Relaxed structures: Zn(0001) on Zr-ended Zr2SnC(0001) (211 MAX structure)

The metal film is strained to fit the substrate, and the learned potential PET-MAD placed it. DFT then relaxed the substrate's upper half and the film's two nearest planes, with the rest of the film rigid.

The interface (14 C, 14 Sn, 48 Zn and 28 Zr atoms), relaxed in r2SCAN+rVV10:
104
Lattice="1.6828 -8.7439 0 8.4138 -2.9146 0 0 0 33.3145" pbc="T T F"
Sn 6.731 -9.714 5.5
Sn 1.683 -6.799 5.5
Sn 5.048 -6.799 5.5
Sn 8.413 -6.799 5.5
Sn 3.365 -3.885 5.5
Sn 6.731 -3.885 5.5
Sn 1.682 -0.97 5.5
Zr 8.414 -10.687 8.073
Zr 3.366 -7.773 8.073
Zr 6.731 -7.773 8.073
Zr 1.683 -4.858 8.073
Zr 5.048 -4.858 8.073
Zr 8.414 -4.858 8.073
Zr 3.366 -1.943 8.073
C 5.048 -8.744 9.316
C 8.414 -8.744 9.316
C 3.365 -5.829 9.316
C 6.731 -5.829 9.316
C 1.683 -2.914 9.316
C 5.048 -2.914 9.316
C 0 0 9.316
Zr 6.731 -9.715 10.563
Zr 1.683 -6.801 10.563
Zr 5.048 -6.801 10.563
Zr 8.414 -6.801 10.563
Zr 3.365 -3.886 10.563
Zr 6.731 -3.886 10.563
Zr 1.683 -0.971 10.563
Sn 8.408 -10.687 12.967
Sn 3.371 -7.788 12.973
Sn 6.728 -7.766 12.966
Sn 1.682 -4.859 12.966
Sn 5.045 -4.856 12.97
Sn 8.421 -4.839 12.973
Sn 3.342 -1.941 12.973
Zr 6.711 -9.723 15.362
Zr 1.697 -6.816 15.364
Zr 5.039 -6.808 15.382
Zr 8.417 -6.781 15.362
Zr 3.363 -3.878 15.381
Zr 6.74 -3.891 15.383
Zr 1.681 -0.972 15.435
C 8.413 -8.744 16.573
C 3.367 -5.84 16.621
C 6.737 -5.822 16.621
C 5.037 -2.913 16.62
C 5.041 -8.742 16.66
C 1.686 -2.91 16.659
C 8.414 -2.921 16.663
Zr 8.401 -10.67 17.833
Zr 6.751 -7.772 17.831
Zr 1.672 -4.875 17.831
Zr 5.047 -4.859 17.87
Zr 3.339 -7.739 17.974
Zr 8.397 -4.898 17.974
Zr 3.407 -1.939 17.966
Zn 7.185 -9.595 20.148
Zn 8.276 -7.237 20.145
Zn 1.354 -6.448 20.148
Zn 5.43 -7.721 20.29
Zn 3.803 -5.792 20.305
Zn 6.489 -5.435 20.309
Zn 2.352 -3.731 20.29
Zn 4.841 -3.299 20.304
Zn 7.356 -3.067 20.302
Zn 3.02 -8.261 20.796
Zn 0.613 -1.97 20.787
Zn 3.089 -1.368 20.773
Zn 8.693 -10.187 22.565
Zn 7.008 -8.244 22.562
Zn 1.115 -4.839 22.567
Zn 5.312 -6.293 22.68
Zn 3.649 -4.346 22.701
Zn 6.162 -3.878 22.741
Zn 2.783 -6.731 22.883
Zn 7.812 -5.854 22.878
Zn 4.534 -1.932 22.87
Zn 4.507 -8.7 22.955
Zn 1.97 -2.442 22.952
Zn 0.243 -0.463 22.952
Zn 7.288 -9.697 25.205
Zn 3.081 -8.239 25.205
Zn 5.606 -7.754 25.205
Zn 8.13 -7.268 25.205
Zn 1.399 -6.296 25.205
Zn 3.923 -5.811 25.205
Zn 6.447 -5.325 25.205
Zn 2.24 -3.867 25.205
Zn 4.764 -3.382 25.205
Zn 7.288 -2.896 25.205
Zn 0.557 -1.924 25.205
Zn 3.081 -1.439 25.205
Zn 8.691 -10.182 27.575
Zn 4.484 -8.725 27.575
Zn 7.008 -8.239 27.575
Zn 2.801 -6.782 27.575
Zn 5.325 -6.296 27.575
Zn 7.849 -5.811 27.575
Zn 1.118 -4.839 27.575
Zn 3.642 -4.353 27.575
Zn 6.166 -3.867 27.575
Zn 1.96 -2.41 27.575
Zn 4.484 -1.924 27.575
Zn 0.277 -0.467 27.575

The strained film alone (48 Zn atoms), relaxed in r2SCAN+rVV10:
48
Lattice="1.6828 -8.7439 0 8.4138 -2.9146 0 0 0 33.3145" pbc="T T F"
Zn 7.287 -9.694 20.383
Zn 3.08 -8.238 20.382
Zn 5.614 -7.755 20.394
Zn 8.12 -7.269 20.368
Zn 1.404 -6.292 20.352
Zn 3.927 -5.815 20.358
Zn 6.443 -5.322 20.371
Zn 2.238 -3.876 20.36
Zn 4.764 -3.379 20.359
Zn 7.291 -2.9 20.353
Zn 0.556 -1.929 20.381
Zn 3.08 -1.447 20.377
Zn 8.695 -10.185 22.767
Zn 4.485 -8.724 22.806
Zn 7.012 -8.24 22.844
Zn 2.798 -6.778 22.817
Zn 5.324 -6.293 22.818
Zn 7.851 -5.811 22.813
Zn 1.121 -4.837 22.8
Zn 3.644 -4.35 22.796
Zn 6.169 -3.867 22.811
Zn 1.962 -2.411 22.811
Zn 4.489 -1.924 22.813
Zn 0.275 -0.464 22.811
Zn 7.288 -9.697 25.205
Zn 3.081 -8.239 25.205
Zn 5.606 -7.754 25.205
Zn 8.13 -7.268 25.205
Zn 1.399 -6.296 25.205
Zn 3.923 -5.811 25.205
Zn 6.447 -5.325 25.205
Zn 2.24 -3.867 25.205
Zn 4.764 -3.382 25.205
Zn 7.288 -2.896 25.205
Zn 0.557 -1.924 25.205
Zn 3.081 -1.439 25.205
Zn 8.691 -10.182 27.575
Zn 4.484 -8.725 27.575
Zn 7.008 -8.239 27.575
Zn 2.801 -6.782 27.575
Zn 5.325 -6.296 27.575
Zn 7.849 -5.811 27.575
Zn 1.118 -4.839 27.575
Zn 3.642 -4.353 27.575
Zn 6.166 -3.867 27.575
Zn 1.96 -2.41 27.575
Zn 4.484 -1.924 27.575
Zn 0.277 -0.467 27.575

The substrate's slab alone (14 C, 14 Sn and 28 Zr atoms), relaxed in r2SCAN+rVV10:
56
Lattice="1.6828 -8.7439 0 8.4138 -2.9146 0 0 0 33.3145" pbc="T T F"
Sn 6.731 -9.714 5.5
Sn 1.683 -6.799 5.5
Sn 5.048 -6.799 5.5
Sn 8.413 -6.799 5.5
Sn 3.365 -3.885 5.5
Sn 6.731 -3.885 5.5
Sn 1.682 -0.97 5.5
Zr 8.414 -10.687 8.073
Zr 3.366 -7.773 8.073
Zr 6.731 -7.773 8.073
Zr 1.683 -4.858 8.073
Zr 5.048 -4.858 8.073
Zr 8.414 -4.858 8.073
Zr 3.366 -1.943 8.073
C 5.048 -8.744 9.316
C 8.414 -8.744 9.316
C 3.365 -5.829 9.316
C 6.731 -5.829 9.316
C 1.683 -2.914 9.316
C 5.048 -2.914 9.316
C 0 0 9.316
Zr 6.731 -9.715 10.563
Zr 1.683 -6.801 10.563
Zr 5.048 -6.801 10.563
Zr 8.414 -6.801 10.563
Zr 3.365 -3.886 10.563
Zr 6.731 -3.886 10.563
Zr 1.683 -0.971 10.563
Sn 8.414 -10.687 12.969
Sn 3.366 -7.772 12.969
Sn 6.731 -7.772 12.969
Sn 1.683 -4.858 12.969
Sn 5.048 -4.858 12.969
Sn 8.414 -4.858 12.969
Sn 3.366 -1.943 12.969
Zr 6.73 -9.72 15.391
Zr 1.681 -6.805 15.391
Zr 5.047 -6.805 15.391
Zr 8.412 -6.805 15.391
Zr 3.364 -3.89 15.391
Zr 6.73 -3.89 15.391
Zr 1.681 -0.976 15.391
C 5.047 -8.748 16.645
C 8.412 -8.748 16.645
C 3.364 -5.834 16.645
C 6.729 -5.834 16.645
C 1.681 -2.919 16.645
C 5.047 -2.919 16.645
C 8.412 -2.919 16.645
Zr 8.412 -10.691 17.868
Zr 3.364 -7.777 17.868
Zr 6.729 -7.777 17.868
Zr 1.681 -4.862 17.868
Zr 5.047 -4.862 17.868
Zr 8.412 -4.862 17.868
Zr 3.364 -1.947 17.868

The strained film alone (48 Zn atoms), relaxed in r2SCAN+rVV10:
48
Lattice="1.6828 -8.7439 0 8.4138 -2.9146 0 0 0 33.3145" pbc="T T F"
Zn 7.333 -9.54 20.095
Zn 3.126 -8.083 20.095
Zn 5.65 -7.597 20.095
Zn 8.174 -7.112 20.095
Zn 1.443 -6.14 20.095
Zn 3.967 -5.654 20.095
Zn 6.491 -5.169 20.095
Zn 2.285 -3.711 20.095
Zn 4.809 -3.226 20.095
Zn 7.333 -2.74 20.095
Zn 0.602 -1.768 20.095
Zn 3.126 -1.282 20.095
Zn 8.735 -10.024 22.519
Zn 4.528 -8.567 22.519
Zn 7.052 -8.081 22.519
Zn 2.845 -6.624 22.519
Zn 5.369 -6.138 22.519
Zn 7.893 -5.652 22.519
Zn 1.162 -4.681 22.519
Zn 3.686 -4.195 22.519
Zn 6.21 -3.709 22.519
Zn 2.004 -2.252 22.519
Zn 4.528 -1.766 22.519
Zn 0.321 -0.309 22.519
Zn 7.335 -9.538 24.876
Zn 3.128 -8.081 24.876
Zn 5.652 -7.595 24.876
Zn 8.176 -7.109 24.876
Zn 1.445 -6.138 24.876
Zn 3.969 -5.652 24.876
Zn 6.493 -5.166 24.876
Zn 2.286 -3.709 24.876
Zn 4.81 -3.223 24.876
Zn 7.335 -2.737 24.876
Zn 0.604 -1.766 24.876
Zn 3.128 -1.28 24.876
Zn 8.737 -10.024 27.246
Zn 4.53 -8.566 27.246
Zn 7.054 -8.081 27.246
Zn 2.847 -6.623 27.246
Zn 5.371 -6.138 27.246
Zn 7.896 -5.652 27.246
Zn 1.164 -4.68 27.246
Zn 3.689 -4.194 27.246
Zn 6.213 -3.709 27.246
Zn 2.006 -2.251 27.246
Zn 4.53 -1.766 27.246
Zn 0.323 -0.308 27.246
